Relaxed crystal structures

AgMgGaSe3 (C2221), relaxed in r2SCAN+rVV10:
{"group": "C222_1", "cell": {"a": 6.074, "b": 16.732, "c": 5.891}, "sites": [["Ag", "4b", 0, 0.5877, 0.25], ["Mg", "4b", 0, 0.2459, 0.25], ["Ga", "4b", 0, 0.9209, 0.25], ["Se", "4a", 0.772, 0, 0], ["Se", "8c", 0.2348, 0.8353, 0.0277]]}
